Relaxed point defects in MgCd7O8 (P3m1)

Each is one defect in a periodic cell, named by the atoms that it adds and removes. Nearby atoms may have rearranged, and its site needn't be the most stable one. Unless it was free, the lattice is the bulk crystal's, which may come from another functional.

Ni in place of one Mg atom (Cd42Mg5NiO48, atomic moments summing to 2 μB), relaxed in r2SCAN:
96
Lattice="0 0 -11.1953 0 -12.4411 0 -10.7743 -6.2206 0" pbc="T T T"
O -10.77 -18.655 -9.32
O -7.176 -12.437 -9.252
O -3.595 -6.221 -9.252
O -8.958 -15.55 -9.03
O -10.773 -12.406 -9.037
O -3.583 -12.415 -9.038
O -8.998 -9.341 -9.028
O -5.371 -9.34 -9.033
O -1.816 -9.337 -9.034
O -7.189 -6.194 -9.037
O -5.406 -3.122 -9.034
O -1.781 -3.123 -9.026
Cd -9.03 -17.641 -8.437
Cd -7.177 -14.453 -8.414
Cd -3.595 -14.51 -8.437
Cd -8.924 -11.433 -8.412
Cd -5.428 -11.43 -8.416
Cd -1.738 -11.428 -8.438
Cd -7.183 -8.289 -8.436
Cd -0.002 -8.282 -8.446
Cd -3.595 -8.237 -8.415
Cd -5.342 -5.212 -8.416
Cd -1.848 -5.215 -8.411
Cd -0.003 -2.012 -8.444
O -7.181 -14.344 -6.192
O -8.823 -11.49 -6.191
O -5.526 -11.495 -6.194
O -1.636 -11.496 -6.214
O -7.185 -8.292 -6.222
O 0 -8.298 -6.233
O -10.773 -8.117 -6.222
O -3.589 -8.126 -6.192
O -9.134 -5.274 -6.214
O -5.244 -5.276 -6.194
O -1.947 -5.272 -6.19
O -3.587 -2.071 -6.224
Cd -8.946 -15.574 -5.661
Cd -10.772 -12.407 -5.663
Cd -5.357 -9.351 -5.659
Cd -1.825 -9.356 -5.657
Cd -9.017 -9.347 -5.657
Cd -5.415 -3.131 -5.661
Cd -1.756 -3.128 -5.661
Mg -7.176 -12.442 -5.607
Cd -3.579 -12.402 -5.648
Mg -10.771 -6.226 -5.609
Cd -7.191 -6.181 -5.647
Mg -3.595 -6.225 -5.607
O -7.172 -12.441 -3.652
O -10.768 -6.239 -3.651
O -3.598 -6.226 -3.652
O -8.958 -15.568 -3.44
O -10.773 -12.408 -3.444
O -3.569 -12.405 -3.422
O -1.815 -9.355 -3.434
O -9.009 -9.341 -3.433
O -5.365 -9.344 -3.438
O -7.201 -6.184 -3.422
O -5.41 -3.125 -3.44
O -1.769 -3.122 -3.438
Cd -3.593 -14.514 -2.87
Cd -7.183 -8.293 -2.869
Cd 0 -8.286 -2.869
Cd -9.043 -17.644 -2.802
Cd -7.183 -14.46 -2.82
Cd -8.924 -11.434 -2.824
Cd -5.427 -11.431 -2.815
Cd -1.723 -11.433 -2.8
Cd -3.588 -8.243 -2.817
Cd -5.341 -5.212 -2.816
Cd -1.848 -5.214 -2.825
Cd -0.004 -2.027 -2.796
O 0 -8.283 -0.655
O -3.589 -2.074 -0.652
O -9.17 -17.696 -0.565
O -7.174 -14.343 -0.598
O -8.817 -11.502 -0.602
O -5.513 -11.494 -0.591
O -1.587 -11.499 -0.563
O -7.193 -8.291 -0.65
O -3.592 -8.135 -0.595
O -5.253 -5.278 -0.592
O -1.956 -5.291 -0.604
O -0.013 -1.929 -0.555
Cd -8.954 -15.538 -0.051
Cd -10.773 -12.399 -0.062
Cd -3.569 -12.416 -0.056
Cd -5.365 -9.347 -0.058
Cd -1.811 -9.338 -0.054
Ni -10.758 -6.264 -0.051
Cd -7.197 -6.19 -0.056
Cd -5.413 -3.13 -0.059
Mg -7.166 -12.443 -0.011
Cd -8.988 -9.372 -0.045
Mg -3.603 -6.233 -0.01
Cd -1.799 -3.161 -0.044

Ni in place of one Mg atom (Cd42Mg5NiO48, charge +2), loosely relaxed in r2SCAN:
96
Lattice="0 0 -11.1953 0 -12.4411 0 -10.7743 -6.2206 0" pbc="T T T"
O -10.764 -6.274 -9.466
O -7.17 -12.435 -9.251
O -3.603 -6.226 -9.252
O -3.548 -12.408 -9.063
O -1.796 -9.363 -9.053
O -7.222 -6.189 -9.06
O -8.976 -15.568 -9.047
O -5.409 -15.559 -9.031
O -8.987 -9.329 -9.026
O -5.371 -9.335 -9.033
O 0.001 -6.174 -9.031
O -1.798 -3.116 -9.02
Cd -9.031 -17.633 -8.411
Cd -7.191 -14.454 -8.417
Cd -3.61 -14.499 -8.408
Cd -8.917 -11.433 -8.402
Cd -5.416 -11.432 -8.424
Cd -1.733 -11.427 -8.408
Cd -7.171 -8.28 -8.406
Cd -0.004 -8.267 -8.435
Cd -3.58 -8.245 -8.42
Cd -5.352 -5.214 -8.423
Cd -1.86 -5.219 -8.4
Cd -0.008 -2.071 -8.408
O -9.141 -17.715 -6.217
O -3.582 -14.498 -6.2
O -7.19 -14.342 -6.199
O -8.826 -11.47 -6.184
O -5.518 -11.492 -6.203
O -1.629 -11.495 -6.213
O -7.193 -8.279 -6.198
O -0.001 -8.299 -6.227
O -10.773 -8.109 -6.219
O -3.582 -8.123 -6.2
O -5.255 -5.273 -6.202
O -1.946 -5.254 -6.183
Cd -5.42 -15.567 -5.671
Cd -10.773 -12.4 -5.67
Cd -5.352 -9.346 -5.67
Cd -8.947 -15.56 -5.646
Mg -7.176 -12.435 -5.615
Cd -3.588 -12.393 -5.623
Cd -9.015 -9.343 -5.622
Cd -1.826 -9.341 -5.644
Mg -10.771 -6.226 -5.596
Cd -7.185 -6.172 -5.622
Mg -3.597 -6.216 -5.615
Cd -1.76 -3.124 -5.627
O -7.173 -12.428 -3.655
O -3.601 -6.213 -3.656
O -10.766 -6.239 -3.634
O 0.001 -6.165 -3.451
O -8.961 -15.557 -3.419
O -5.414 -15.561 -3.448
O -3.558 -12.389 -3.383
O -9.026 -9.316 -3.386
O -5.364 -9.337 -3.446
O -1.813 -9.345 -3.413
O -7.214 -6.167 -3.384
O -1.756 -3.099 -3.394
Cd -3.608 -14.514 -2.882
Cd -7.17 -8.291 -2.883
Cd 0 -8.253 -2.88
Cd -9.048 -17.622 -2.83
Cd -7.177 -14.443 -2.831
Cd -8.924 -11.43 -2.829
Cd -5.437 -11.418 -2.819
Cd -1.715 -11.415 -2.834
Cd -3.596 -8.226 -2.829
Cd -5.334 -5.199 -2.818
Cd -1.85 -5.21 -2.831
Cd -0.007 -2.014 -2.761
O -3.57 -14.487 -0.659
O -7.224 -8.258 -0.657
O -0.004 -8.255 -0.664
O -7.16 -14.331 -0.606
O -8.817 -11.487 -0.602
O -5.484 -11.474 -0.588
O -3.604 -8.135 -0.601
O -5.284 -5.262 -0.588
O -1.962 -5.286 -0.607
O -9.317 -17.645 -0.542
O -1.422 -11.493 -0.547
O -0.04 -1.873 -0.444
Cd -8.954 -15.46 -0.052
Cd -5.399 -15.55 -0.051
Cd -3.552 -12.401 -0.064
Cd -5.387 -9.322 -0.052
Cd -1.809 -9.277 -0.057
Ni -10.74 -6.283 -0.068
Cd -7.218 -6.17 -0.061
Cd 0 -6.159 -0.053
Mg -7.155 -12.427 -0.011
Cd -8.962 -9.387 -0.022
Mg -3.619 -6.225 -0.011
Cd -1.843 -3.188 -0.019

Ni in place of one Mg atom (Cd42Mg5NiO48, charge +4, atomic moments summing to 1.9 μB), loosely relaxed in r2SCAN:
96
Lattice="0 0 -11.1953 0 -12.4411 0 -10.7743 -6.2206 0" pbc="T T T"
Ni 0.001 -0.001 -11.19
O -7.185 -12.445 -9.251
O -10.773 -6.224 -9.339
O -3.587 -6.224 -9.25
O -8.971 -15.572 -9.048
O -10.773 -12.418 -9.026
O -3.582 -12.424 -9.045
O -1.802 -9.352 -9.047
O -8.993 -9.329 -9.041
O -5.368 -9.342 -9.029
O -7.191 -6.202 -9.046
O -5.404 -3.122 -9.028
O -1.778 -3.109 -9.042
Cd -7.191 -14.466 -8.424
Cd -8.925 -11.428 -8.417
Cd -5.433 -11.442 -8.421
Cd -1.758 -11.431 -8.408
Cd -10.773 -8.259 -8.413
Cd -7.176 -8.294 -8.424
Cd 0.001 -8.291 -8.431
Cd -3.581 -8.245 -8.423
Cd -9.015 -5.209 -8.409
Cd -5.339 -5.221 -8.42
Cd -1.846 -5.208 -8.417
Cd -3.595 -2.075 -8.424
O -10.773 -14.527 -6.223
O -7.19 -14.354 -6.204
O -8.833 -11.478 -6.198
O -5.524 -11.494 -6.202
O -1.644 -11.494 -6.209
O -7.187 -8.294 -6.218
O -10.773 -8.122 -6.214
O -3.582 -8.133 -6.204
O -9.128 -5.273 -6.21
O -5.248 -5.274 -6.201
O -1.939 -5.257 -6.198
O -3.584 -2.074 -6.218
Cd -10.773 -12.404 -5.678
Cd -5.35 -9.354 -5.676
Cd -5.422 -3.133 -5.676
Cd -8.944 -15.575 -5.648
Mg -7.182 -12.441 -5.617
Cd -3.59 -12.402 -5.644
Cd -1.829 -9.355 -5.647
Cd -9.014 -9.349 -5.643
Cd -7.183 -6.181 -5.644
Mg -3.59 -6.221 -5.617
Cd -1.758 -3.128 -5.644
Mg 0.001 -0.001 -5.611
O -7.184 -12.442 -3.648
O -10.772 -6.226 -3.649
O -3.588 -6.221 -3.648
O -10.772 -12.41 -3.452
O -5.363 -9.344 -3.451
O -5.41 -3.125 -3.451
O -8.96 -15.577 -3.417
O -3.579 -12.41 -3.412
O -1.812 -9.358 -3.415
O -9.012 -9.333 -3.412
O -7.193 -6.188 -3.413
O -1.761 -3.112 -3.412
Cd -7.173 -8.298 -2.874
Cd 0 -8.28 -2.876
Cd -3.601 -2.078 -2.873
Cd -7.179 -14.462 -2.825
Cd -8.93 -11.434 -2.821
Cd -5.437 -11.431 -2.821
Cd -1.733 -11.443 -2.816
Cd -10.773 -8.227 -2.802
Cd -3.593 -8.242 -2.825
Cd -9.038 -5.221 -2.816
Cd -5.334 -5.211 -2.82
Cd -1.84 -5.214 -2.822
O -10.773 -14.516 -0.667
O -7.183 -8.293 -0.664
O -3.589 -2.073 -0.664
O -9.23 -17.768 -0.557
O -7.191 -14.361 -0.604
O -8.84 -11.472 -0.601
O -5.514 -11.489 -0.6
O -1.541 -11.548 -0.556
O -3.58 -8.141 -0.603
O -5.258 -5.269 -0.599
O -1.932 -5.251 -0.601
O -10.773 -8.009 -0.545
Cd -8.963 -15.553 -0.06
Cd -10.773 -12.409 -0.053
Cd -3.594 -12.425 -0.056
Cd -8.984 -9.344 -0.053
Cd -5.359 -9.346 -0.056
Cd -1.809 -9.333 -0.059
Cd -7.179 -6.204 -0.057
Cd -5.413 -3.126 -0.054
Cd -1.788 -3.124 -0.054
Mg -7.182 -12.44 -0.02
Mg -3.589 -6.22 -0.019

Ni in place of one Mg atom (Cd42Mg5NiO48, charge -2, atomic moments summing to 1.9 μB), loosely relaxed in r2SCAN:
96
Lattice="0 0 -11.1953 0 -12.4411 0 -10.7743 -6.2206 0" pbc="T T T"
O -7.193 -12.442 -9.25
O -0.002 -12.432 -9.343
O -3.578 -6.224 -9.25
O -8.952 -15.568 -9.028
O -10.772 -12.43 -9.032
O -3.61 -12.428 -9.023
O -1.819 -9.352 -9.032
O -9.005 -9.345 -9.036
O -5.359 -9.349 -9.035
O -7.161 -6.207 -9.021
O -5.414 -3.129 -9.036
O -1.77 -3.126 -9.035
Cd -1.746 -11.453 -8.451
Cd -9.027 -5.231 -8.458
Cd -0.001 -1.991 -8.455
Cd -7.181 -14.458 -8.406
Cd -8.939 -11.431 -8.408
Cd -5.448 -11.434 -8.405
Cd -7.182 -8.309 -8.444
Cd 0 -8.307 -8.44
Cd -3.589 -8.241 -8.408
Cd -5.321 -5.215 -8.404
Cd -1.833 -5.213 -8.408
Cd -3.592 -2.088 -8.446
O -7.187 -14.336 -6.185
O -8.83 -11.484 -6.186
O -5.544 -11.492 -6.185
O -1.638 -11.497 -6.225
O -7.185 -8.299 -6.229
O -0.001 -8.299 -6.225
O -3.585 -8.116 -6.187
O -9.134 -5.275 -6.231
O -5.229 -5.272 -6.184
O -1.943 -5.264 -6.186
O -3.589 -2.078 -6.232
O 0.001 -1.881 -6.226
Cd -8.947 -15.582 -5.658
Cd -5.419 -15.567 -5.653
Cd -3.586 -12.403 -5.669
Cd -1.827 -9.362 -5.654
Cd -9.023 -9.338 -5.655
Cd -5.353 -9.347 -5.653
Cd -7.188 -6.182 -5.67
Cd -1.751 -3.117 -5.657
Mg -10.772 -18.654 -5.618
Mg -7.189 -12.438 -5.601
Mg -3.583 -6.219 -5.602
Cd 0.001 -6.189 -5.648
O -10.768 -18.646 -3.664
O -3.579 -6.224 -3.65
O -7.192 -12.442 -3.65
O -3.593 -12.423 -3.45
O -7.178 -6.201 -3.451
O -8.952 -15.583 -3.437
O -10.772 -12.427 -3.428
O -1.819 -9.366 -3.433
O -9.017 -9.336 -3.433
O -5.359 -9.349 -3.435
O -5.413 -3.129 -3.435
O -1.756 -3.116 -3.436
Cd -10.772 -14.53 -2.858
Cd -7.182 -8.301 -2.862
Cd -3.59 -2.082 -2.861
Cd -7.186 -14.462 -2.816
Cd -1.753 -11.453 -2.802
Cd -8.935 -11.426 -2.81
Cd -5.435 -11.441 -2.82
Cd -3.584 -8.243 -2.815
Cd -9.013 -5.226 -2.796
Cd -5.335 -5.222 -2.82
Cd -1.836 -5.205 -2.812
Cd -0.001 -1.992 -2.795
O -7.186 -14.327 -0.595
O -8.841 -11.472 -0.588
O -5.565 -11.487 -0.601
O -1.696 -11.521 -0.573
O -7.176 -8.303 -0.647
O 0.001 -8.313 -0.64
O -3.582 -8.115 -0.593
O -9.067 -5.286 -0.567
O -5.202 -5.269 -0.601
O -1.931 -5.257 -0.59
O -3.602 -2.085 -0.647
O -0.011 -1.84 -0.574
Ni -10.769 -18.599 -0.081
Cd -5.429 -15.573 -0.061
Cd -10.773 -12.419 -0.057
Cd -1.829 -9.358 -0.052
Cd -9.019 -9.319 -0.058
Cd -5.347 -9.349 -0.06
Cd -1.763 -3.106 -0.057
Cd -8.939 -15.566 -0.047
Mg -7.202 -12.431 -0.007
Cd -3.639 -12.427 -0.045
Cd -7.128 -6.205 -0.043
Mg -3.568 -6.216 -0.007

Ni in place of one Mg atom (Cd42Mg5NiO48, charge -1, atomic moments summing to 2.6 μB), relaxed in r2SCAN:
96
Lattice="0 0 -11.1953 0 -12.4411 0 -10.7743 -6.2206 0" pbc="T T T"
O -7.175 -12.438 -9.254
O -10.767 -6.219 -9.322
O -3.595 -6.224 -9.254
O -8.957 -15.552 -9.031
O -10.773 -12.409 -9.037
O -3.582 -12.417 -9.039
O -8.998 -9.345 -9.028
O -5.372 -9.342 -9.034
O -1.816 -9.342 -9.035
O -7.189 -6.196 -9.038
O -5.406 -3.125 -9.036
O -1.782 -3.127 -9.025
Cd -9.029 -17.643 -8.435
Cd -7.176 -14.454 -8.414
Cd -3.595 -14.512 -8.437
Cd -8.924 -11.437 -8.41
Cd -5.427 -11.432 -8.416
Cd -1.736 -11.433 -8.437
Cd -7.184 -8.291 -8.434
Cd -0.003 -8.285 -8.445
Cd -3.594 -8.241 -8.414
Cd -5.342 -5.215 -8.416
Cd -1.849 -5.22 -8.409
Cd -0.004 -2.017 -8.444
O -9.136 -17.714 -6.214
O -3.588 -14.51 -6.223
O -7.181 -14.339 -6.193
O -8.821 -11.489 -6.189
O -5.529 -11.494 -6.194
O -1.633 -11.496 -6.214
O -7.187 -8.29 -6.221
O -0.001 -8.296 -6.231
O -3.589 -8.122 -6.193
O -5.241 -5.276 -6.194
O -1.95 -5.271 -6.189
O 0.001 -1.893 -6.223
Cd -8.946 -15.571 -5.662
Cd -10.772 -12.404 -5.662
Cd -1.827 -9.356 -5.657
Cd -9.019 -9.345 -5.655
Cd -5.357 -9.349 -5.659
Cd -5.417 -3.13 -5.661
Cd -1.756 -3.126 -5.66
Mg -7.176 -12.44 -5.607
Cd -3.579 -12.399 -5.648
Mg -10.771 -6.225 -5.61
Cd -7.191 -6.179 -5.647
Mg -3.595 -6.223 -5.607
O -7.172 -12.441 -3.655
O -10.767 -6.24 -3.654
O -3.598 -6.227 -3.655
O -8.956 -15.568 -3.441
O -10.773 -12.41 -3.444
O -3.57 -12.406 -3.424
O -1.816 -9.358 -3.435
O -9.011 -9.343 -3.432
O -5.365 -9.345 -3.438
O -7.199 -6.185 -3.423
O -5.41 -3.127 -3.441
O -1.768 -3.124 -3.439
Cd -7.185 -8.295 -2.869
Cd -0.001 -8.289 -2.869
Cd -3.591 -2.075 -2.871
Cd -9.041 -17.645 -2.805
Cd -7.182 -14.461 -2.82
Cd -8.924 -11.437 -2.822
Cd -5.426 -11.433 -2.815
Cd -1.722 -11.437 -2.799
Cd -3.588 -8.245 -2.817
Cd -5.341 -5.214 -2.816
Cd -1.847 -5.216 -2.824
Cd -0.005 -2.027 -2.792
O -0.002 -8.281 -0.654
O -3.591 -2.072 -0.653
O -9.17 -17.687 -0.568
O -7.172 -14.335 -0.6
O -8.815 -11.501 -0.601
O -5.516 -11.491 -0.592
O -1.584 -11.502 -0.564
O -7.195 -8.287 -0.65
O -3.592 -8.132 -0.595
O -5.248 -5.277 -0.592
O -1.959 -5.291 -0.604
O -0.017 -1.923 -0.55
Cd -8.952 -15.53 -0.051
Cd -10.773 -12.396 -0.062
Cd -3.57 -12.414 -0.058
Cd -5.367 -9.343 -0.058
Cd -1.812 -9.339 -0.054
Ni -10.751 -6.259 -0.051
Cd -7.197 -6.186 -0.057
Cd -5.414 -3.129 -0.06
Mg -7.166 -12.439 -0.011
Cd -8.99 -9.369 -0.045
Mg -3.602 -6.233 -0.01
Cd -1.802 -3.16 -0.044

Ni in place of one Mg atom (Cd42Mg5NiO48, charge +3, atomic moments summing to 1 μB), loosely relaxed in r2SCAN:
96
Lattice="0 0 -11.1953 0 -12.4411 0 -10.7743 -6.2206 0" pbc="T T T"
Cd -3.943 -12.584 -11.137
Cd -1.847 -8.954 -11.136
O -0.552 -12.12 -10.354
O -7.204 -12.434 -9.29
O -3.608 -6.204 -9.29
O -8.972 -15.565 -9.101
O -5.403 -15.534 -9.073
O -8.998 -9.339 -9.066
O -5.36 -9.343 -9.052
O -7.186 -6.195 -9.065
O -0.021 -6.215 -9.074
O -1.779 -3.107 -9.094
O -3.623 -12.4 -9.016
O -0.138 -12.365 -9.002
O -1.846 -9.325 -9.016
Cd -7.189 -14.447 -8.455
Cd -7.178 -8.294 -8.456
Cd -1.855 -5.211 -8.456
Cd -8.913 -17.575 -8.361
Cd -10.755 -14.512 -8.43
Cd -8.956 -11.45 -8.435
Cd -5.513 -11.408 -8.397
Cd -3.646 -8.18 -8.397
Cd -5.334 -5.178 -8.434
Cd -0.006 -2.154 -8.357
Cd -3.584 -2.089 -8.428
Cd -2.003 -11.284 -8.15
O -7.203 -8.285 -6.262
O -9.144 -17.699 -6.191
O -7.2 -14.332 -6.246
O -8.855 -11.486 -6.23
O -5.575 -11.478 -6.2
O -0.001 -8.296 -6.238
O -3.624 -8.097 -6.199
O -5.257 -5.253 -6.23
O -1.964 -5.265 -6.246
O -3.594 -2.076 -6.235
O -0.019 -1.898 -6.185
O -1.708 -11.459 -5.98
Cd -5.449 -15.561 -5.696
Cd -8.94 -15.539 -5.653
Cd -8.999 -9.36 -5.674
Cd -5.383 -9.335 -5.676
Cd -7.171 -6.191 -5.677
Cd -0.023 -6.168 -5.698
Cd -1.789 -3.154 -5.654
Cd -3.718 -12.455 -5.609
Mg -7.222 -12.441 -5.637
Cd -1.85 -9.219 -5.613
Mg -10.766 -6.228 -5.619
Mg -3.612 -6.19 -5.636
O -7.2 -12.442 -3.69
O -3.598 -6.205 -3.689
O -10.744 -6.237 -3.647
O -5.434 -15.551 -3.484
O -8.986 -9.349 -3.459
O -5.367 -9.34 -3.469
O -7.17 -6.201 -3.462
O -0.024 -6.178 -3.485
O -8.961 -15.533 -3.435
O -3.639 -12.419 -3.359
O -1.836 -9.3 -3.365
O -1.799 -3.131 -3.434
Cd -1.784 -11.411 -3.264
Cd -8.981 -17.616 -2.957
Cd -0.005 -2.073 -2.954
Cd -10.766 -14.47 -2.897
Cd -8.949 -11.442 -2.885
Cd -7.179 -8.292 -2.9
Cd -5.338 -5.189 -2.884
Cd -3.624 -2.101 -2.896
Cd -7.174 -14.434 -2.845
Cd -5.501 -11.401 -2.849
Cd -3.647 -8.197 -2.849
Cd -1.86 -5.228 -2.844
O -10.747 -14.556 -0.679
O -8.852 -11.541 -0.666
O -7.184 -8.29 -0.684
O -10.684 -8.209 -0.658
O -9.016 -5.302 -0.668
O -5.207 -5.224 -0.665
O -3.542 -2.076 -0.678
O -7.153 -14.347 -0.623
O -5.614 -11.457 -0.627
O -3.657 -8.069 -0.627
O -1.926 -5.291 -0.622
Ni -10.268 -6.516 -0.363
Cd -8.912 -15.542 -0.094
Cd -10.764 -12.41 -0.087
Cd -8.882 -9.463 -0.059
Cd -5.367 -9.34 -0.062
Cd -7.026 -6.231 -0.059
Cd -1.77 -3.17 -0.087
Cd -5.408 -3.134 -0.086
Mg -7.235 -12.457 -0.041
Mg -3.604 -6.165 -0.041

Ni in place of one Mg atom (Cd84Mg11NiO96, charge +1, atomic moments summing to 2.8 μB), relaxed in r2SCAN:
192
Lattice="7.1829 -12.4411 0 -7.1829 -12.4411 0 0 0 -16.7929" pbc="T T T"
O 0.001 -12.441 -14.857
O -3.591 -6.22 -14.857
O 3.591 -6.221 -14.856
O 0 0.001 -14.941
O -0.001 -18.638 -14.651
O -1.775 -15.564 -14.652
O 1.773 -15.564 -14.652
O -3.601 -12.417 -14.653
O 3.602 -12.418 -14.653
O -5.37 -9.351 -14.653
O 5.371 -9.352 -14.653
O -1.77 -3.113 -14.652
O 1.77 -3.114 -14.651
O -1.822 -9.346 -14.641
O 1.822 -9.347 -14.641
O -0.001 -6.192 -14.64
Cd 0 -8.295 -14.057
Cd 0 -20.727 -14.048
Cd -1.843 -17.653 -14.017
Cd 1.842 -17.653 -14.017
Cd -3.584 -14.519 -14.047
Cd -0.001 -14.461 -14.018
Cd 3.582 -14.52 -14.048
Cd -5.423 -11.425 -14.011
Cd -1.746 -11.435 -14.015
Cd 1.747 -11.435 -14.015
Cd 5.423 -11.426 -14.009
Cd -3.592 -8.236 -14.015
Cd 3.592 -8.237 -14.015
Cd -1.846 -5.212 -14.014
Cd 1.845 -5.213 -14.014
Cd 0 -2.032 -14.012
O 0 -20.739 -11.842
O -1.944 -17.71 -11.798
O 1.945 -17.71 -11.798
O -3.595 -14.512 -11.841
O 3.595 -14.512 -11.842
O 0 -14.343 -11.799
O -5.544 -11.495 -11.812
O -1.649 -11.492 -11.798
O 1.651 -11.493 -11.798
O 5.546 -11.495 -11.811
O 0.001 -8.294 -11.846
O -3.595 -8.123 -11.798
O 3.596 -8.123 -11.798
O -1.945 -5.264 -11.797
O 1.946 -5.265 -11.798
O 0.001 -1.89 -11.814
Cd 0 -18.627 -11.251
Cd -1.767 -15.568 -11.25
Cd 1.766 -15.568 -11.25
Cd -1.824 -9.346 -11.253
Cd 1.825 -9.347 -11.254
Cd 0 -6.187 -11.253
Cd -3.591 -12.406 -11.245
Mg 0.001 -12.441 -11.209
Cd 3.592 -12.407 -11.245
Cd -5.358 -9.347 -11.246
Cd 5.359 -9.347 -11.245
Mg -3.591 -6.22 -11.208
Mg 3.592 -6.22 -11.208
Cd -1.765 -3.125 -11.247
Cd 1.766 -3.126 -11.247
Mg 0.001 0.001 -11.196
O 0 -12.439 -9.254
O -3.59 -6.222 -9.253
O 3.589 -6.222 -9.253
O 0 -0.001 -9.245
O 0 -18.641 -9.033
O -1.777 -15.563 -9.032
O 1.776 -15.563 -9.032
O -3.596 -12.416 -9.03
O 3.596 -12.416 -9.03
O -5.366 -9.348 -9.031
O -1.821 -9.346 -9.035
O 1.821 -9.346 -9.036
O 5.366 -9.349 -9.03
O 0 -6.194 -9.035
O -1.77 -3.12 -9.032
O 1.77 -3.121 -9.032
Cd 0 -8.295 -8.458
Cd 0 -20.738 -8.443
Cd -1.846 -17.655 -8.417
Cd 1.845 -17.655 -8.417
Cd -3.594 -14.516 -8.443
Cd -0.001 -14.457 -8.417
Cd 3.592 -14.516 -8.444
Cd -5.437 -11.434 -8.397
Cd -1.747 -11.435 -8.411
Cd 1.747 -11.434 -8.411
Cd 5.437 -11.434 -8.397
Cd -3.592 -8.237 -8.411
Cd 3.591 -8.238 -8.411
Cd -1.845 -5.213 -8.411
Cd 1.845 -5.213 -8.411
Cd -0.001 -2.017 -8.398
O 0 -20.739 -6.224
O -1.946 -17.711 -6.194
O 1.946 -17.711 -6.195
O -3.597 -14.511 -6.224
O 3.596 -14.512 -6.225
O 0 -14.34 -6.195
O -5.535 -11.489 -6.174
O -1.649 -11.492 -6.187
O 1.649 -11.492 -6.187
O 5.536 -11.489 -6.174
O 0.001 -8.293 -6.243
O -3.594 -8.122 -6.187
O 3.595 -8.122 -6.187
O -1.945 -5.266 -6.187
O 1.945 -5.266 -6.187
O 0 -1.902 -6.175
Cd 0 -18.623 -5.668
Cd -1.764 -15.569 -5.668
Cd 1.763 -15.569 -5.668
Cd -1.824 -9.346 -5.663
Cd 1.824 -9.347 -5.663
Cd 0 -6.187 -5.662
Cd -3.589 -12.403 -5.646
Mg 0 -12.441 -5.61
Cd 3.589 -12.404 -5.647
Cd -5.354 -9.346 -5.646
Cd 5.355 -9.346 -5.646
Mg -3.592 -6.219 -5.61
Mg 3.592 -6.219 -5.61
Cd -1.765 -3.129 -5.646
Cd 1.764 -3.129 -5.645
Mg 0 0 -5.605
O 0 -12.442 -3.655
O -3.592 -6.22 -3.655
O 3.591 -6.22 -3.655
O 0 -0.001 -3.647
O -0.001 -18.632 -3.446
O -1.771 -15.566 -3.446
O 1.768 -15.567 -3.446
O -3.6 -12.409 -3.412
O 3.599 -12.411 -3.413
O -5.363 -9.353 -3.412
O 5.363 -9.353 -3.412
O -1.818 -9.344 -3.441
O 1.819 -9.345 -3.441
O -0.001 -6.195 -3.441
O -1.764 -3.119 -3.412
O 1.763 -3.12 -3.411
Cd 0 -20.725 -2.88
Cd -3.584 -14.52 -2.881
Cd 3.581 -14.522 -2.881
Cd 0 -8.295 -2.873
Cd -1.845 -17.653 -2.828
Cd 1.843 -17.654 -2.827
Cd -0.002 -14.46 -2.828
Cd -5.443 -11.436 -2.829
Cd -1.742 -11.429 -2.827
Cd 1.741 -11.43 -2.827
Cd 5.442 -11.437 -2.831
Cd -3.585 -8.235 -2.828
Cd 3.585 -8.235 -2.827
Cd -1.844 -5.219 -2.827
Cd 1.843 -5.219 -2.826
Cd -0.001 -2.009 -2.826
O 0.001 -20.739 -0.663
O -3.597 -14.509 -0.663
O 3.596 -14.511 -0.663
O 0.001 -8.293 -0.655
O -1.949 -17.711 -0.606
O 1.948 -17.712 -0.606
O -0.001 -14.338 -0.607
O -5.627 -11.54 -0.566
O -1.658 -11.491 -0.6
O 1.659 -11.493 -0.6
O 5.628 -11.539 -0.567
O -3.599 -8.13 -0.601
O 3.6 -8.131 -0.601
O -1.941 -5.257 -0.6
O 1.941 -5.258 -0.6
O 0.002 -1.8 -0.562
Cd -0.001 -18.621 -0.074
Cd -1.764 -15.569 -0.075
Cd 1.761 -15.57 -0.074
Cd -3.582 -12.421 -0.063
Cd 3.583 -12.423 -0.063
Cd -5.367 -9.329 -0.063
Cd -1.82 -9.344 -0.062
Cd 1.822 -9.345 -0.063
Cd 5.369 -9.329 -0.063
Cd 0 -6.19 -0.062
Cd -1.787 -3.126 -0.062
Cd 1.788 -3.127 -0.062
Mg 0.001 -12.439 -0.016
Mg -3.59 -6.22 -0.016
Mg 3.591 -6.221 -0.016
Ni 0 0.001 -0.011
